Relaxed structures: Im-3m Na(111) on P63/mmc Pt2Si3(0001)

3 cells of Na(111) on 7 of Pt2Si3(0001), with [11-2] along [5-4-10]; the film is strained by +0.8% and +0.8% in the plane and −0.2% along its normal. The learned potential PET-MAD placed the film on the substrate, for up to three pairs of terminations. DFT then relaxed up to 6 Å on each side of the interface, with the rest of the substrate held and the rest of the film rigid, and the same atoms of each slab alone.

The interface (Na30Pt28Si42), relaxed in r2SCAN+rVV10:
100
Lattice="-1.9513 10.1392 0 -7.8052 -6.7595 0 0 0 35.84" pbc="T T F"
Si -5.86 -3.374 6.936
Si -7.812 0.005 6.936
Si -3.909 0.006 6.936
Si -0.006 0.005 6.936
Si -5.86 3.385 6.936
Si -1.958 3.385 6.936
Si -3.909 6.765 6.936
Pt -7.811 -4.501 7.728
Pt -5.86 -1.121 7.728
Pt -1.958 -1.121 7.728
Pt -7.811 2.259 7.728
Pt -3.909 2.259 7.728
Pt -5.86 5.638 7.728
Pt -1.958 5.638 7.728
Si -7.811 -2.249 8.675
Si -3.909 -2.249 8.675
Si -5.86 1.131 8.675
Si -1.957 1.131 8.675
Si -7.811 4.511 8.675
Si -3.909 4.511 8.675
Si -1.957 7.891 8.675
Si -7.803 -4.508 10.228
Si -5.852 -1.129 10.228
Si -1.949 -1.129 10.228
Si -7.803 2.251 10.228
Si -3.9 2.251 10.228
Si -5.852 5.631 10.228
Si -1.949 5.631 10.228
Pt -7.803 -2.255 11.079
Pt -3.9 -2.255 11.079
Pt -5.852 1.125 11.079
Pt -1.949 1.125 11.079
Pt -7.803 4.504 11.079
Pt -3.9 4.504 11.079
Pt -1.949 7.884 11.079
Si -7.753 -0.036 12.348
Si -3.864 6.742 12.318
Si -5.756 -3.416 12.433
Si -3.862 -0.002 12.363
Si -5.868 3.355 12.422
Si -1.948 3.399 12.448
Si -1.974 10.089 12.426
Pt -7.593 -2.31 13.78
Pt -3.672 -2.241 13.81
Pt -5.738 1.057 13.802
Pt -1.958 1.183 13.833
Pt -7.852 4.339 13.793
Pt -4.006 4.485 13.826
Pt -1.839 7.64 13.801
Si -1.7 -1.099 14.511
Si -1.886 5.358 14.465
Si -5.988 5.643 14.511
Si -7.773 -4.551 14.599
Si -5.662 -1.162 14.585
Si -7.72 2.087 14.559
Si -3.909 2.251 14.682
Si -7.645 -2.215 16.244
Si -3.437 -1.987 16.295
Si -7.942 4.324 16.261
Si -4.463 4.656 16.331
Si -1.919 7.24 16.29
Si -1.977 1.259 16.393
Si -5.853 1.073 16.517
Pt -1.33 -1.036 16.837
Pt -2.14 4.932 16.781
Pt -6.374 6.042 16.828
Pt -5.599 -1.268 16.915
Pt -8.056 2.03 16.858
Pt -7.767 -4.421 16.976
Pt -3.971 2.452 17.002
Na -7.867 -0.306 18.632
Na -6.189 3.589 18.641
Na -3.981 6.615 18.559
Na -3.529 -0.117 18.74
Na -7.542 -6.493 19.043
Na -1.885 3.364 19.242
Na -5.929 -3.19 19.418
Na -4.47 2.139 20.938
Na -2.221 7.858 21.023
Na -5.061 5.628 21.874
Na -6.749 -0.362 21.958
Na -0.905 1.338 22.067
Na -3.437 -1.115 22.921
Na -7.495 3.258 22.925
Na -1.787 4.588 22.973
Na -6.168 -3.398 24.292
Na -4.217 2.235 24.292
Na -2.266 7.867 24.292
Na -6.818 -0.018 25.531
Na -0.964 1.108 25.531
Na -4.867 5.614 25.531
Na -3.564 -1.143 26.842
Na -7.466 3.363 26.842
Na -1.613 4.49 26.842
Na -6.162 -3.394 27.816
Na -4.21 2.239 27.816
Na -2.259 7.872 27.816
Na -6.804 -0.014 28.979
Na -0.95 1.113 28.979
Na -4.853 5.619 28.979

The strained slab of Im-3m Na(111) alone (Na30), relaxed in r2SCAN+rVV10:
30
Lattice="-1.9513 10.1392 0 -7.8052 -6.7595 0 0 0 24" pbc="T T F"
Na -6.803 -0.006 6.757
Na -0.949 1.12 6.757
Na -4.852 5.626 6.757
Na -3.553 -1.128 8.02
Na -7.455 3.378 8.02
Na -1.601 4.505 8.02
Na -6.156 -3.387 8.9
Na -4.204 2.246 8.9
Na -2.253 7.879 8.9
Na -6.809 -0.009 10.245
Na -0.955 1.118 10.245
Na -4.858 5.624 10.245
Na -3.56 -1.138 11.534
Na -7.462 3.369 11.534
Na -1.609 4.495 11.534
Na -6.161 -3.391 12.556
Na -4.21 2.242 12.556
Na -2.259 7.875 12.556
Na -6.811 -0.011 13.795
Na -0.958 1.116 13.795
Na -4.86 5.622 13.795
Na -3.557 -1.135 15.106
Na -7.46 3.371 15.106
Na -1.606 4.498 15.106
Na -6.155 -3.386 16.08
Na -4.204 2.247 16.08
Na -2.252 7.88 16.08
Na -6.797 -0.006 17.243
Na -0.943 1.12 17.243
Na -4.846 5.627 17.243

The interface (Na30Pt28Si42), relaxed in r2SCAN+rVV10:
100
Lattice="-1.9513 10.1392 0 -7.8052 -6.7595 0 0 0 35.84" pbc="T T F"
Si -7.797 -2.232 6.869
Si -3.895 -2.232 6.869
Si -5.846 1.148 6.869
Si -1.943 1.148 6.869
Si -7.797 4.528 6.869
Si -3.895 4.528 6.869
Si -1.943 7.907 6.869
Pt -7.797 -4.485 7.545
Pt -5.846 -1.106 7.545
Pt -1.943 -1.106 7.545
Pt -7.797 2.274 7.545
Pt -3.894 2.274 7.545
Pt -5.846 5.654 7.545
Pt -1.943 5.654 7.545
Si -7.8 -6.744 8.792
Si -5.849 -3.364 8.792
Si -7.8 0.016 8.792
Si -3.898 0.016 8.792
Si -5.849 3.395 8.792
Si -1.947 3.395 8.792
Si -3.898 6.775 8.792
Pt -7.814 -4.507 10.263
Pt -5.862 -1.127 10.263
Pt -1.96 -1.127 10.263
Pt -7.814 2.253 10.263
Pt -3.911 2.253 10.263
Pt -5.862 5.633 10.263
Pt -1.96 5.633 10.263
Si -7.813 -2.252 11.127
Si -3.91 -2.253 11.127
Si -5.861 1.127 11.127
Si -1.959 1.127 11.127
Si -7.813 4.507 11.127
Si -3.91 4.507 11.127
Si -1.959 7.887 11.127
Si -5.915 5.743 12.643
Si -7.873 -4.429 12.681
Si -5.858 -1.046 12.708
Si -1.898 -1.032 12.665
Si -7.754 2.406 12.664
Si -3.985 2.405 12.663
Si -1.981 5.778 12.684
Pt -3.823 -2.157 13.533
Pt -2.105 1.256 13.458
Pt -3.992 4.702 13.506
Pt -1.846 8.09 13.506
Pt -7.87 -2.149 13.598
Pt -5.869 1.254 13.61
Pt -7.834 4.692 13.555
Si -5.818 -3.256 14.622
Si -1.944 3.302 14.804
Si -5.801 3.452 14.756
Si -7.759 -0.043 14.895
Si -3.798 -0.047 14.888
Si -4.061 6.678 15.083
Si -9.579 3.172 15.166
Pt -1.745 1.008 16.155
Pt -3.782 4.262 16.22
Pt -2.005 7.57 16.2
Pt -4.142 -2.305 16.323
Pt -7.597 4.087 16.306
Pt -7.193 -2.278 16.407
Pt -5.75 0.415 16.378
Si -7.531 -4.625 16.64
Si -1.63 5.271 16.577
Si -3.896 1.933 16.707
Si -1.988 -1.282 16.812
Si -7.68 1.789 16.817
Si -5.753 5.497 16.845
Si -5.629 -1.359 17.969
Na -1.795 3.143 18.53
Na -5.76 3.053 18.604
Na -3.751 6.594 18.598
Na -9.638 3.144 18.667
Na -5.66 -4.101 19.032
Na -8.142 -0.186 18.995
Na -3.38 0.19 19.07
Na -5.709 -1.286 21.016
Na -3.879 4.353 21.132
Na -7.089 2.332 21.862
Na -0.522 2.684 21.879
Na -3.977 8.177 21.863
Na -8.993 -0.45 23.007
Na -3.542 1.141 23.046
Na -6.881 5.74 23.083
Na -5.816 -1.204 24.382
Na -9.719 3.303 24.382
Na -3.865 4.429 24.382
Na -8.417 -3.457 25.621
Na -6.466 2.176 25.621
Na -4.515 7.809 25.621
Na -9.065 -0.075 26.931
Na -3.211 1.052 26.931
Na -7.114 5.558 26.931
Na -5.809 -1.199 27.906
Na -9.712 3.307 27.906
Na -3.858 4.434 27.906
Na -8.403 -3.452 29.069
Na -6.451 2.181 29.069
Na -4.5 7.814 29.069

The interface (Na30Pt28Si42), relaxed in r2SCAN+rVV10:
100
Lattice="-1.9513 10.1392 0 -7.8052 -6.7595 0 0 0 35.84" pbc="T T F"
Pt -7.816 -2.249 6.917
Pt -3.913 -2.249 6.917
Pt -5.864 1.131 6.917
Pt -1.962 1.131 6.917
Pt -7.816 4.511 6.917
Pt -3.913 4.511 6.917
Pt -1.962 7.891 6.917
Si -7.816 -4.503 7.513
Si -5.865 -1.123 7.513
Si -1.962 -1.123 7.513
Si -7.816 2.257 7.513
Si -3.913 2.257 7.513
Si -5.865 5.636 7.513
Si -1.962 5.636 7.513
Si -7.813 -2.246 9.248
Si -3.91 -2.246 9.248
Si -5.861 1.134 9.248
Si -1.959 1.134 9.248
Si -7.813 4.514 9.248
Si -3.91 4.514 9.248
Si -1.959 7.894 9.248
Pt -7.813 -4.498 9.995
Pt -5.862 -1.119 9.995
Pt -1.959 -1.119 9.995
Pt -7.813 2.261 9.995
Pt -3.91 2.261 9.995
Pt -5.862 5.641 9.995
Pt -1.959 5.641 9.995
Si -5.86 -3.374 11.355
Si -7.811 0.006 11.355
Si -3.908 0.006 11.355
Si -0.006 0.006 11.355
Si -5.86 3.386 11.355
Si -1.957 3.386 11.355
Si -3.908 6.766 11.355
Pt -7.787 -4.505 12.707
Pt -5.818 -1.133 12.704
Pt -1.939 -1.122 12.717
Pt -7.795 2.246 12.7
Pt -3.882 2.271 12.705
Pt -5.832 5.628 12.716
Pt -1.923 5.639 12.714
Si -5.836 1.125 13.54
Si -7.78 -2.253 13.561
Si -3.877 -2.267 13.592
Si -1.94 1.127 13.564
Si -7.789 4.498 13.561
Si -3.876 4.518 13.589
Si -1.947 7.885 13.586
Si -7.794 -4.507 15.127
Si -5.816 -1.134 15.117
Si -1.949 -1.13 15.147
Si -7.82 2.241 15.113
Si -3.893 2.284 15.118
Si -5.839 5.63 15.147
Si -1.938 5.645 15.14
Pt -3.887 -2.269 16.044
Pt -7.774 -2.248 16.001
Pt -5.848 1.134 15.973
Pt -1.959 1.144 16.006
Pt -7.81 4.487 16.005
Pt -3.881 4.533 16.041
Pt -1.966 7.889 16.037
Si -5.853 -3.42 16.944
Si -7.791 0.007 16.877
Si -3.911 0.009 16.901
Si -0.028 0.019 16.949
Si -5.848 3.377 16.889
Si -1.907 3.396 16.928
Si -3.898 6.769 17.117
Na -5.832 -1.208 18.729
Na -7.865 2.241 18.723
Na -3.837 2.347 18.717
Na -2.03 -0.889 18.904
Na -5.985 5.459 18.899
Na -1.707 5.57 18.856
Na -7.785 -4.518 19.01
Na -3.786 6.76 21.019
Na -5.71 1.13 21.103
Na -5.387 -2.624 21.908
Na -9.109 2.775 21.905
Na -2.605 3.268 21.886
Na -8.332 -0.829 22.953
Na -2.675 -0.146 23.012
Na -6.057 4.384 22.991
Na -7.646 -4.496 24.33
Na -5.695 1.137 24.33
Na -3.743 6.77 24.33
Na -5.045 -2.243 25.569
Na -8.947 2.263 25.569
Na -3.093 3.39 25.569
Na -8.299 -1.119 26.88
Na -2.445 0.008 26.88
Na -6.348 4.514 26.88
Na -7.652 -4.502 27.854
Na -5.7 1.131 27.854
Na -3.749 6.764 27.854
Na -5.051 -2.257 29.017
Na -8.954 2.249 29.017
Na -3.1 3.376 29.017
